Relaxed point defects in Zn2Si2SbAs3 (C2)

Each is one defect in a periodic cell, named by the atoms that it adds and removes. Nearby atoms may have rearranged, and its site needn't be the most stable one. Unless it was free, the lattice is the bulk crystal's, which may come from another functional.

Tl in place of one Si atom (As18Sb6Si11TlZn12, charge -1), loosely relaxed in r2SCAN:
48
Lattice="3.6809 -8.5644 5.122 3.6809 8.5644 5.122 -5.1363 0 10.263" pbc="T T T"
As 1.264 -4.188 3.737
As 1.296 1.365 3.954
Zn -0.623 -0.028 4.456
Sb 3.624 4.426 5.097
Zn 1.636 -2.821 5.788
Zn 1.728 2.818 5.863
As -0.172 -1.301 6.505
Tl 4.3 -5.564 7.13
Si 4.293 0.119 7.119
Si 4.286 5.859 7.1
As 2.179 -4.148 7.711
As 2.43 1.434 7.737
As 2.398 7.179 7.659
Si 0.52 5.867 8.236
Si 0.413 -5.506 8.284
Si 0.497 0.166 8.27
As 4.882 -1.397 8.866
As -1.306 1.561 8.935
Zn 3.03 -2.88 9.572
Zn -3.125 0.028 9.58
Zn 3.174 2.837 9.583
Sb 1.12 -6.986 10.24
Sb 1.229 4.421 10.229
Sb 1.101 -1.294 10.278
Zn -0.878 -2.856 10.943
Zn 5.346 -0.023 10.875
Zn -0.729 2.883 10.947
As 3.571 -4.204 11.597
As -2.697 -1.328 11.62
As 3.552 1.532 11.638
As -2.456 4.469 11.562
Si 1.734 -5.551 12.264
Si 1.724 0.168 12.269
Si 1.721 5.863 12.28
As -0.162 -4.257 12.82
As -0.199 1.416 12.823
As -0.124 7.213 12.824
Si -2.065 -5.58 13.317
Si -2.019 5.909 13.341
Si -2.057 0.08 13.448
As 2.374 -1.323 14.013
As 2.232 4.361 14.066
Zn 0.595 -2.867 14.703
Zn 0.41 2.84 14.687
Sb -1.519 -7.106 15.235
Sb -1.416 -1.401 15.411
Zn 2.839 0.022 16.051
As 0.96 1.51 16.673
